Relaxed structures from a DFT study of interstitial H near the interface of amorphous Al2O3 on amorphous InGaZnO4

They can include metastable forms and reference structures, such as a clean host or a free molecule. Learned potentials proposed many of the starting structures, and made any amorphous part.

A periodic cell (Al52Ga20HIn20O158Zn20, charge +1), relaxed in r2SCAN:
271
Lattice="11 0 0 0 11 0 0 0 25.6374" pbc="T T T"
O 7.583 9.48 0.232
Ga 8.307 3.754 0.322
O 0.289 9.918 0.254
In 2.585 3.951 0.499
Zn 6.957 0.254 0.686
Zn 3.562 0.54 0.689
O 5.715 7.187 0.675
Ga 5.704 5.301 1.084
O 8.974 5.331 1.109
In 3.583 7.508 1.092
In 9.419 9.088 1.063
O 5.865 3.229 1.184
In 10.952 6.146 1.182
O 1.397 7.718 1.151
O 3.849 5.38 1.337
O 3.095 2.207 1.646
O 9.09 2.664 1.62
Zn 10.995 2.897 1.649
O 3.352 9.811 1.6
O 0.421 0.975 1.755
Zn 1.474 9.641 1.856
O 0.93 4.478 2.203
O 5.837 0.29 2.361
O 8.8 10.604 2.472
Ga 5.802 2.121 2.583
O 9.646 7.547 2.559
O 6.395 5.556 2.882
Zn 8.448 5.817 2.963
Ga 10.372 0.308 3.094
O 4.284 7.697 3.109
Ga 2.84 2.028 3.438
Zn 8.849 2.882 3.515
O 0.405 9.735 3.515
In 4.28 9.88 3.491
O 7.155 2.1 3.85
O 1.047 6.726 3.752
O 4.591 2.69 3.898
Zn 4.971 4.699 3.966
Ga 1.338 4.879 3.988
Ga 10.732 7.995 3.998
In 7.372 10.918 4.129
O 2.918 0.364 4.155
O 9.342 4.553 4.278
Zn 2.866 7.136 4.307
In 6.021 7.32 4.304
O 1.646 3.009 4.389
O 10.105 1.471 4.497
O 6.027 9.383 4.47
O 3.2 5.198 4.592
O 7.913 6.899 5.026
Zn 1.615 10.215 5.039
O 2.963 8.852 5.165
Ga 5.708 2.422 5.499
O 8.755 10.058 5.483
O 6.141 4.239 5.552
Zn 0.11 2.952 5.659
O 10.647 8.137 5.808
O 6.543 0.873 5.941
O 0.836 4.892 5.917
In 8.253 4.99 5.971
O 5.042 6.843 6.146
In 2.784 4.043 6.389
In 9.757 0.54 6.484
O 4.133 2.328 6.612
In 8.64 8.242 6.605
Zn 0.257 6.515 6.734
O 0.818 10.752 6.735
O 9.718 2.618 7.041
In 3.857 8.295 6.975
Zn 2.71 0.928 7.152
O 1.491 2.521 7.199
Zn 5.631 5.389 7.351
O 9.379 6.299 7.4
O 4.091 10.407 7.393
O 1.729 7.651 7.613
In 6.308 10.821 7.676
O 7.408 4.415 7.808
O 6.998 8.818 7.809
Ga 0.776 9.255 7.843
O 8.397 0.41 8.132
O 3.977 4.516 8.07
In 8.071 2.545 8.516
Ga 4.416 2.708 8.538
O 10.077 9.04 8.589
O 6.06 1.86 8.658
In 0.219 3.021 8.79
Zn 8.522 5.499 9.028
O 4.142 8.293 9.11
O 3.292 1.214 9.222
O 5.892 6.118 9.243
O 1.902 9.73 9.331
Ga 3.827 10.197 9.295
O 10.894 1.107 9.55
Zn 2.207 7.572 9.583
O 9.435 3.802 9.652
In 6.282 8.14 9.661
O 5.658 10.374 9.847
O 1.688 3.827 10.048
In 9.304 10.903 9.968
Zn 1.546 0.427 10.136
Ga 9.945 7.891 10.09
Ga 4.629 5.274 10.246
O 8.278 7.061 10.211
O 0.428 6.883 10.319
O 4.541 3.412 10.384
Zn 6.096 1.255 10.564
O 8.043 1.495 10.589
O 3.099 6.312 10.799
Ga 2.911 2.811 11.052
O 9.749 9.352 11.272
In 1.139 5.287 11.52
O 2.126 1.305 11.706
In 9.163 2.841 11.727
O 3.372 9.349 11.791
Zn 7.498 6.267 11.94
Ga 4.19 7.49 11.943
O 5.37 5.9 11.958
O 5.879 8.445 11.959
O 5.182 1.207 12.233
O 10.89 3.748 12.269
O 8.06 4.52 12.364
Zn 5.02 10.299 12.361
O 2.936 3.928 12.626
O 10.113 1.093 12.778
Ga 0.917 1.215 13.075
Ga 9.796 8.889 13.063
O 8.29 7.721 13.182
H 2.444 3.448 13.34
O 0.562 8.244 13.348
Ga 2.297 9.125 13.313
Zn 4.434 4.94 13.425
O 3.271 7.354 13.501
O 0.83 5.558 13.617
Ga 5.923 2.014 13.676
O 7.781 2.177 13.749
Ga 6.69 8.421 13.763
O 1.502 10.722 13.948
O 5.871 3.811 14.013
Al 7.734 4.062 14.039
O 6.26 10.184 14.047
Al 0.067 4.027 14.064
O 1.174 2.612 14.221
O 9.493 9.895 14.547
Al 0.718 6.965 14.589
In 9.263 1.015 14.763
O 9.436 3.879 14.802
O 7.444 5.582 15.019
O 3.146 9.244 15.081
O 5.75 7.617 15.227
O 4.144 5.7 15.321
Al 3.673 7.522 15.326
O 5.319 1.44 15.371
O 10.229 7.193 15.496
O 1.997 6.801 15.749
Al 1.971 10.416 15.691
Al 6.176 10.915 15.661
O 3.091 3.417 15.823
Al 5.835 5.708 15.86
Al 1.417 2.528 16.046
O 0.673 4.272 16.03
Al 8.678 6.454 15.993
Al 9.862 8.93 15.995
Al 2.461 5.067 16.079
O 7.825 0.276 16.214
O 2.249 1.007 16.294
O 10.549 1.895 16.297
O 8.237 8.205 16.349
Al 4.612 2.762 16.411
O 0.468 9.636 16.38
Al 9.818 3.563 16.631
O 5.758 4.103 16.78
O 5.545 9.739 16.797
Al 6.561 8.225 16.941
O 8.09 2.787 17.196
O 8.932 5.135 17.17
O 3.968 7.659 17.288
O 6.645 6.402 17.38
Al 7.301 4.3 17.621
O 2.729 10.153 17.661
Al 7.913 1.136 17.763
O 2.526 5.21 17.849
Al 4.199 9.304 17.848
O 4.298 1.936 17.925
O 1.527 2.582 18.046
Al 2.636 1.057 18.14
Al 0.976 9.573 18.104
Al 2.748 6.874 18.34
O 10.315 3.494 18.471
O 6.498 0.539 18.642
Al 1.171 4.307 18.649
O 1.387 7.939 18.573
O 10.211 9.091 18.614
O 9.354 0.812 18.733
Al 10.909 1.801 18.718
O 6.792 8.516 18.715
O 0.894 0.214 18.839
O 0.123 5.735 18.889
Al 7.223 6.791 19.147
Al 9.466 5.034 19.224
O 7.492 4.719 19.327
O 8.957 6.818 19.343
Al 10.706 7.429 19.296
Al 5.127 1.514 19.471
O 4.565 9.339 19.627
Al 9.489 10.309 19.675
Al 6.397 9.971 19.797
O 3.342 0.882 19.882
O 3.478 6.734 19.948
O 1.896 4.24 20.348
O 5.97 6.385 20.344
O 0.467 1.923 20.475
O 6 2.798 20.458
O 8.001 10.209 20.527
Al 0.999 0.196 20.738
Al 4.862 7.758 20.748
Al 6.169 4.62 20.789
O 5.57 0.35 20.876
O 2.082 9.752 20.855
O 9.796 4.69 20.952
O 0.123 7.466 21.02
Al 3.774 10.471 20.953
Al 2.969 5.475 21.067
O 10.457 10.39 21.101
Al 1.325 3.008 21.501
O 6.221 8.777 21.452
O 4.397 4.574 21.639
Al 6.607 1.654 21.827
Al 0.075 5.777 21.833
Al 1.679 8.169 21.788
O 3.634 8.24 22.015
Al 7.602 9.619 22.147
O 1.849 6.278 22.169
O 8.277 2.338 22.259
O 7.202 4.857 22.304
Al 8.882 4.191 22.398
O 1.024 0.471 22.548
O 2.717 2.457 22.51
O 0.467 3.986 22.658
O 3.883 10.93 22.768
Al 4.164 3.378 22.928
Al 10.622 10.247 22.888
O 6.988 0.1 23.015
O 9.072 9.079 23
O 5.627 2.403 23.136
O 9.796 5.938 23.1
Al 2.492 0.857 23.323
O 0.78 8.86 23.288
O 5.038 6.431 23.618
Al 4.156 7.9 23.647
Al 6.595 5.757 23.716
Al 9.29 7.463 23.773
Al 5.359 10.823 23.759
Al 8.72 1.727 23.883
O 10.015 0.536 24.199
O 9.327 3.543 24.214
O 7.592 7.164 24.204
Al 0.11 3.944 24.348
O 5.371 9.116 24.261
O 4.075 3.483 24.696
O 2.838 8.04 24.78
O 2.161 0.539 24.982
Al 5.728 2.647 25.029
Al 1.056 8.396 25.027
O 6.708 4.606 25.105
O 5.209 0.812 25.242
O 7.517 1.953 25.191
O 1.004 5.158 25.235
O 10.277 7.666 25.242
Al 6.569 8.218 25.215
O 0.598 2.584 25.36
Al 0.456 0.75 25.517

A periodic cell (Al52Ga20HIn20O158Zn20, net moment 1 μB), relaxed in r2SCAN:
271
Lattice="11 0 0 0 11 0 0 0 25.6374" pbc="T T T"
O 7.589 9.489 0.203
O 0.288 9.918 0.231
Ga 8.303 3.767 0.318
In 2.574 3.949 0.499
O 5.705 7.186 0.645
Zn 6.985 0.262 0.711
Zn 3.563 0.537 0.683
Ga 5.694 5.3 1.082
O 8.967 5.345 1.093
In 3.576 7.515 1.085
O 1.391 7.722 1.132
In 9.418 9.09 1.055
O 5.854 3.229 1.171
In 10.952 6.147 1.184
O 3.84 5.388 1.308
O 3.085 2.2 1.637
O 9.086 2.674 1.605
Zn 10.99 2.893 1.648
O 3.338 9.808 1.588
O 0.403 0.968 1.737
Zn 1.46 9.642 1.852
O 0.937 4.473 2.174
O 5.812 0.29 2.343
O 8.771 10.625 2.429
O 9.632 7.554 2.54
Ga 5.782 2.123 2.574
O 6.384 5.551 2.865
Zn 8.438 5.825 2.962
Ga 10.347 0.309 3.079
O 4.277 7.692 3.095
Ga 2.826 2.028 3.435
Zn 8.838 2.887 3.509
O 0.375 9.732 3.494
In 4.256 9.876 3.491
O 1.02 6.717 3.706
O 7.146 2.096 3.821
O 4.576 2.692 3.887
Zn 4.966 4.704 3.981
Ga 1.315 4.872 3.977
Ga 10.709 7.988 3.993
O 2.89 0.361 4.149
In 7.354 10.922 4.123
O 9.346 4.559 4.255
Zn 2.843 7.124 4.274
In 6.017 7.317 4.303
O 1.606 3.004 4.352
O 10.08 1.475 4.475
O 6.009 9.382 4.456
O 3.181 5.194 4.575
O 7.919 6.893 5.003
Zn 1.578 10.207 5.035
O 2.929 8.84 5.131
Ga 5.692 2.427 5.499
O 6.147 4.235 5.538
O 8.746 10.053 5.456
Zn 0.099 2.951 5.652
O 10.64 8.133 5.8
O 6.539 0.883 5.927
O 0.822 4.903 5.9
In 8.261 4.981 5.968
O 5.045 6.822 6.139
In 2.766 4.066 6.401
In 9.73 0.55 6.467
O 4.112 2.344 6.589
In 8.628 8.241 6.594
O 0.787 10.753 6.727
Zn 0.247 6.516 6.751
In 3.842 8.284 6.935
O 9.689 2.642 7.023
Zn 2.704 0.926 7.09
O 1.467 2.525 7.172
O 4.113 10.394 7.338
Zn 5.627 5.38 7.37
O 9.366 6.304 7.403
O 1.709 7.651 7.619
In 6.292 10.836 7.67
O 7.396 4.428 7.806
O 6.997 8.839 7.81
Ga 0.753 9.26 7.853
O 8.383 0.423 8.127
O 3.969 4.513 8.078
In 8.058 2.555 8.514
Ga 4.364 2.699 8.544
O 6.033 1.865 8.641
O 10.069 9.036 8.641
In 0.202 3.056 8.771
Zn 8.505 5.515 9.035
O 4.152 8.296 9.045
O 3.266 1.181 9.115
Ga 3.793 10.191 9.239
O 5.906 6.09 9.287
O 1.879 9.768 9.307
O 10.845 1.175 9.629
Zn 2.222 7.583 9.577
In 6.274 8.126 9.635
O 9.415 3.82 9.661
O 5.585 10.397 9.923
Zn 1.563 0.537 10.047
O 1.668 3.859 10.013
In 9.287 10.889 9.964
Ga 9.958 7.89 10.157
Ga 4.644 5.252 10.302
O 8.286 7.052 10.263
O 4.532 3.379 10.399
O 0.47 6.921 10.415
Zn 6.063 1.365 10.562
O 8.023 1.506 10.598
O 3.161 6.371 10.791
Ga 2.86 2.952 11.176
O 9.722 9.361 11.329
In 1.173 5.273 11.578
O 3.318 9.315 11.609
O 2.174 1.331 11.68
In 9.213 2.816 11.694
O 5.395 5.895 12.036
Zn 7.519 6.238 11.977
Ga 4.208 7.453 11.974
O 5.838 8.471 12.01
Zn 5.015 10.301 12.065
O 5.199 1.187 12.263
O 10.964 3.626 12.297
O 8.12 4.493 12.407
O 2.817 4.17 12.54
O 10.144 0.994 12.799
Ga 0.955 1.236 13.026
Ga 2.14 9.105 13.002
Ga 9.72 8.957 13.131
O 8.255 7.75 13.259
Zn 4.388 4.74 13.381
O 0.496 8.268 13.362
O 3.253 7.613 13.544
O 0.631 5.594 13.645
Ga 5.953 1.935 13.72
O 7.802 2.122 13.796
Ga 6.641 8.449 13.783
O 1.689 10.681 13.872
O 5.888 3.754 14.036
Al 0.098 3.968 14.079
Al 7.761 4.004 14.06
O 6.155 10.17 14.161
O 1.002 2.447 14.359
Al 0.667 6.992 14.62
O 9.544 9.914 14.676
In 9.356 1.057 14.808
O 9.456 3.776 14.851
H 4.158 9.78 14.873
O 7.47 5.548 15.03
O 4.132 5.685 15.272
Al 3.706 7.483 15.345
O 5.722 7.59 15.252
O 3.401 9.36 15.316
O 5.348 1.417 15.438
O 10.248 7.228 15.616
Al 1.985 10.46 15.626
O 2.016 6.833 15.713
O 3.099 3.401 15.836
Al 5.833 5.672 15.814
Al 6.262 10.929 15.753
O 0.703 4.27 16.041
Al 8.676 6.472 16.004
Al 1.442 2.521 16.098
Al 2.466 5.059 16.055
Al 9.879 8.953 16.163
O 7.896 0.306 16.269
O 2.282 0.991 16.319
O 0.593 9.606 16.34
Al 4.618 2.754 16.429
O 8.21 8.206 16.364
O 10.566 1.873 16.507
Al 9.822 3.569 16.673
O 5.749 4.103 16.779
O 5.595 9.732 16.851
Al 6.553 8.186 16.964
O 8.949 5.152 17.182
O 8.084 2.824 17.25
O 3.976 7.647 17.311
O 6.647 6.362 17.38
Al 7.289 4.352 17.621
Al 7.923 1.175 17.809
O 2.53 5.223 17.83
O 2.785 10.179 17.766
Al 4.23 9.294 17.875
O 4.311 1.945 17.953
O 1.57 2.588 18.061
Al 1.056 9.592 18.079
Al 2.666 1.057 18.174
Al 2.753 6.869 18.36
O 10.189 9.105 18.445
O 10.344 3.523 18.494
O 6.503 0.539 18.649
Al 10.906 1.796 18.634
Al 1.18 4.31 18.645
O 1.395 7.953 18.57
O 6.778 8.478 18.736
O 0.882 0.209 18.816
O 9.344 0.829 18.779
O 0.141 5.753 18.872
Al 9.482 5.051 19.214
Al 7.228 6.767 19.169
O 7.497 4.75 19.336
O 8.97 6.842 19.331
Al 10.717 7.438 19.258
Al 5.139 1.514 19.491
Al 9.501 10.292 19.631
O 4.584 9.332 19.653
Al 6.405 9.957 19.805
O 3.352 0.896 19.916
O 3.478 6.733 19.963
O 1.893 4.25 20.346
O 0.469 1.921 20.438
O 5.966 6.379 20.363
O 6.018 2.8 20.46
O 8.023 10.165 20.506
Al 0.998 0.203 20.711
Al 6.169 4.617 20.804
Al 4.871 7.757 20.769
O 2.086 9.757 20.837
O 5.591 0.346 20.882
O 9.795 4.711 20.94
O 0.129 7.484 20.985
Al 3.777 10.465 20.963
Al 2.966 5.472 21.078
O 10.478 10.343 21.055
Al 1.308 3.003 21.482
O 6.231 8.772 21.468
O 4.392 4.56 21.637
Al 6.62 1.655 21.833
Al 0.071 5.793 21.817
Al 1.68 8.181 21.775
O 3.631 8.26 22.013
Al 7.613 9.619 22.144
O 1.839 6.289 22.162
O 8.286 2.342 22.253
O 7.207 4.856 22.305
Al 8.893 4.202 22.395
O 1.016 0.471 22.52
O 2.701 2.459 22.501
O 0.451 3.985 22.641
O 3.884 10.938 22.765
Al 4.155 3.365 22.926
Al 10.625 10.243 22.863
O 6.998 0.101 23.007
O 9.084 9.082 22.987
O 5.625 2.398 23.129
O 9.792 5.953 23.079
Al 2.481 0.857 23.31
O 0.784 8.863 23.27
O 5.037 6.439 23.568
Al 4.156 7.908 23.644
Al 6.59 5.762 23.712
Al 9.287 7.468 23.77
Al 5.364 10.831 23.758
Al 8.728 1.737 23.881
O 10.018 0.538 24.174
O 9.327 3.555 24.203
O 7.587 7.173 24.19
Al 0.113 3.943 24.34
O 5.368 9.123 24.253
O 4.068 3.477 24.687
O 2.834 8.04 24.765
O 2.158 0.538 24.967
Al 5.725 2.644 25.028
Al 1.052 8.396 25.016
O 6.701 4.611 25.093
O 5.21 0.816 25.236
O 7.518 1.958 25.18
O 0.999 5.163 25.217
O 10.277 7.668 25.227
Al 6.569 8.228 25.208
O 0.594 2.581 25.344
Al 0.454 0.748 25.508

A periodic cell (Al52Ga20HIn20O158Zn20, charge -1), relaxed in r2SCAN:
271
Lattice="11 0 0 0 11 0 0 0 25.6374" pbc="T T T"
O 7.585 9.496 0.191
O 0.295 9.922 0.202
Ga 8.293 3.774 0.32
In 2.562 3.957 0.506
O 5.691 7.184 0.624
Zn 7.013 0.276 0.735
Zn 3.574 0.555 0.713
In 9.419 9.099 1.049
Ga 5.684 5.301 1.081
O 8.955 5.357 1.076
In 3.568 7.526 1.093
O 1.385 7.731 1.124
O 5.839 3.237 1.163
In 10.947 6.151 1.201
O 3.831 5.399 1.295
O 9.086 2.682 1.594
O 3.34 9.813 1.585
O 0.396 0.966 1.724
O 3.078 2.218 1.652
Zn 10.99 2.894 1.657
Zn 1.459 9.658 1.843
O 0.943 4.475 2.171
O 5.806 0.312 2.333
O 8.762 10.646 2.396
O 9.639 7.561 2.528
Ga 5.782 2.142 2.581
O 6.382 5.554 2.85
Zn 8.43 5.839 2.958
Ga 10.341 0.31 3.076
O 4.273 7.699 3.094
Ga 2.824 2.046 3.454
Zn 8.858 2.897 3.512
O 0.378 9.741 3.484
In 4.248 9.884 3.502
O 1.035 6.725 3.687
O 7.157 2.119 3.808
O 4.577 2.705 3.896
Zn 4.97 4.721 3.985
Ga 1.315 4.882 3.986
Ga 10.719 7.991 3.984
O 2.882 0.371 4.148
In 7.352 10.945 4.119
O 9.38 4.581 4.227
Zn 2.852 7.133 4.3
In 6.02 7.332 4.302
O 1.588 3.016 4.355
O 6.016 9.396 4.439
O 10.088 1.488 4.457
O 3.186 5.202 4.582
O 7.93 6.898 4.977
Zn 1.577 10.207 5.046
O 2.943 8.854 5.144
O 8.759 10.072 5.427
Ga 5.689 2.457 5.514
O 6.159 4.26 5.53
Zn 0.129 2.98 5.689
O 10.658 8.157 5.786
O 6.519 0.897 5.911
O 0.844 4.944 5.914
In 8.305 4.992 5.954
O 5.032 6.843 6.13
In 9.756 0.562 6.447
In 2.787 4.138 6.453
O 4.117 2.399 6.616
In 8.637 8.259 6.567
Zn 0.27 6.563 6.77
O 0.828 10.79 6.752
O 9.717 2.655 7.016
In 3.859 8.313 6.966
Zn 2.707 0.966 7.115
O 1.498 2.584 7.214
Zn 5.673 5.414 7.34
O 9.383 6.334 7.389
O 4.118 10.429 7.354
O 1.733 7.695 7.646
In 6.314 10.855 7.664
O 7.421 4.437 7.782
O 7.007 8.858 7.79
Ga 0.799 9.314 7.901
O 8.41 0.438 8.108
O 4.023 4.56 8.136
In 8.082 2.566 8.488
O 6.056 1.877 8.633
Ga 4.393 2.716 8.57
O 10.11 9.062 8.661
In 0.249 3.088 8.828
Zn 8.505 5.547 9.008
O 4.17 8.338 9.095
O 3.279 1.216 9.158
O 5.967 6.145 9.237
Ga 3.829 10.245 9.255
O 1.919 9.801 9.375
O 9.423 3.844 9.638
Zn 2.24 7.629 9.615
O 10.862 1.22 9.718
In 6.32 8.178 9.652
O 5.61 10.428 9.936
In 9.306 10.887 9.947
Zn 1.578 0.551 10.134
O 1.748 3.87 10.066
Ga 4.674 5.279 10.196
Ga 10.009 7.896 10.161
O 8.337 7.066 10.259
O 4.591 3.402 10.417
O 0.52 6.93 10.457
Zn 6.088 1.344 10.559
O 8.038 1.506 10.596
O 3.199 6.366 10.776
Ga 2.941 2.95 11.216
O 9.788 9.368 11.338
In 9.224 2.859 11.626
In 1.314 5.321 11.622
O 2.188 1.368 11.755
O 3.376 9.328 11.822
O 5.463 5.922 11.945
Zn 7.54 6.232 11.926
Ga 4.233 7.496 11.955
O 5.899 8.472 12
O 10.949 3.751 12.215
Zn 5.067 10.312 12.206
O 5.2 1.223 12.266
O 8.117 4.485 12.42
O 2.896 4.111 12.645
O 10.136 1.166 12.845
Ga 0.958 1.27 13.091
Ga 9.799 8.868 13.099
Zn 4.463 4.921 13.314
O 8.313 7.677 13.257
Ga 2.307 9.122 13.32
O 0.574 8.245 13.435
O 3.288 7.336 13.516
Ga 5.944 2.002 13.698
O 0.774 5.531 13.771
Ga 6.702 8.42 13.76
O 7.774 2.177 13.884
Al 0.022 3.978 13.954
O 1.516 10.743 13.953
O 5.857 3.808 14.069
Al 7.759 4.034 14.076
O 6.331 10.183 14.073
O 1.054 2.595 14.38
O 9.497 9.875 14.596
H 3 3.178 14.746
Al 0.695 6.978 14.667
In 9.265 0.977 14.767
O 9.487 3.892 14.87
O 7.452 5.54 15.068
O 3.136 9.236 15.11
O 5.74 7.581 15.239
Al 3.681 7.513 15.32
O 5.336 1.402 15.403
O 4.107 5.678 15.352
O 10.235 7.202 15.61
O 3.155 3.365 15.696
Al 1.959 10.419 15.679
Al 6.223 10.882 15.673
Al 5.81 5.679 15.833
O 1.992 6.824 15.811
Al 8.672 6.452 16.019
Al 2.445 5.1 16.084
Al 9.841 8.938 16.067
Al 1.204 2.433 16.173
O 7.851 0.263 16.267
O 2.216 1.014 16.316
O 10.458 1.863 16.414
Al 4.705 2.705 16.439
O 0.76 4.231 16.363
O 8.204 8.19 16.378
O 0.467 9.656 16.401
Al 9.748 3.548 16.696
O 5.726 4.096 16.811
O 5.547 9.728 16.803
Al 6.521 8.184 16.946
O 8.032 2.805 17.241
O 8.918 5.136 17.213
O 3.993 7.664 17.302
O 6.627 6.356 17.4
Al 7.265 4.349 17.646
O 2.731 10.165 17.688
Al 7.899 1.143 17.797
O 2.629 5.18 17.849
O 4.263 1.954 17.941
Al 4.2 9.31 17.854
O 1.506 2.525 18.104
Al 0.984 9.569 18.114
Al 2.619 1.032 18.173
Al 2.767 6.866 18.329
O 10.27 3.47 18.521
Al 1.14 4.315 18.499
O 6.468 0.536 18.642
O 1.393 7.929 18.562
O 10.196 9.078 18.589
O 6.766 8.493 18.72
O 9.322 0.809 18.79
Al 10.873 1.791 18.791
O 0.107 5.737 18.824
O 0.865 0.193 18.872
Al 9.46 5.031 19.233
Al 7.213 6.783 19.169
Al 10.705 7.414 19.274
O 7.478 4.725 19.357
O 8.949 6.818 19.36
Al 5.108 1.502 19.49
O 4.557 9.335 19.632
Al 9.481 10.283 19.684
Al 6.38 9.954 19.804
O 3.341 0.863 19.895
O 3.468 6.742 19.949
O 1.851 4.255 20.288
O 5.95 6.377 20.352
O 0.441 1.898 20.525
O 5.989 2.788 20.451
O 7.989 10.18 20.523
Al 0.982 0.174 20.769
Al 6.148 4.61 20.795
Al 4.851 7.748 20.759
O 2.066 9.736 20.84
O 5.566 0.338 20.88
O 9.797 4.688 20.953
Al 2.944 5.458 21.028
O 0.128 7.447 20.993
Al 3.763 10.441 20.974
O 10.442 10.364 21.113
O 6.213 8.766 21.448
Al 1.317 3.038 21.469
O 4.367 4.55 21.604
Al 6.597 1.646 21.833
Al 0.077 5.772 21.835
Al 1.672 8.159 21.78
O 3.627 8.277 22.007
O 8.263 2.337 22.247
O 1.856 6.278 22.152
Al 7.586 9.613 22.155
O 7.187 4.856 22.295
Al 8.866 4.2 22.395
O 2.698 2.452 22.477
O 1.028 0.422 22.569
O 0.488 4.013 22.65
O 3.877 10.938 22.77
Al 4.141 3.375 22.918
Al 10.608 10.229 22.907
O 6.972 0.098 23.006
O 9.057 9.074 22.998
O 5.611 2.41 23.121
O 9.78 5.946 23.08
Al 2.487 0.867 23.328
O 0.76 8.826 23.268
O 5.02 6.429 23.531
Al 4.149 7.902 23.637
Al 6.574 5.761 23.707
Al 9.276 7.46 23.777
Al 5.351 10.828 23.774
Al 8.72 1.745 23.878
O 10.001 0.542 24.179
O 9.323 3.555 24.18
O 7.571 7.168 24.183
O 5.366 9.114 24.241
Al 0.105 3.957 24.341
O 4.048 3.48 24.677
O 2.83 8.038 24.756
O 2.173 0.571 24.987
Al 5.713 2.649 25.024
Al 1.047 8.384 25.016
O 6.688 4.606 25.078
O 5.202 0.825 25.234
O 7.51 1.966 25.173
O 0.986 5.179 25.218
O 10.266 7.667 25.229
Al 6.567 8.232 25.209
O 0.582 2.59 25.336
Al 0.458 0.757 25.508
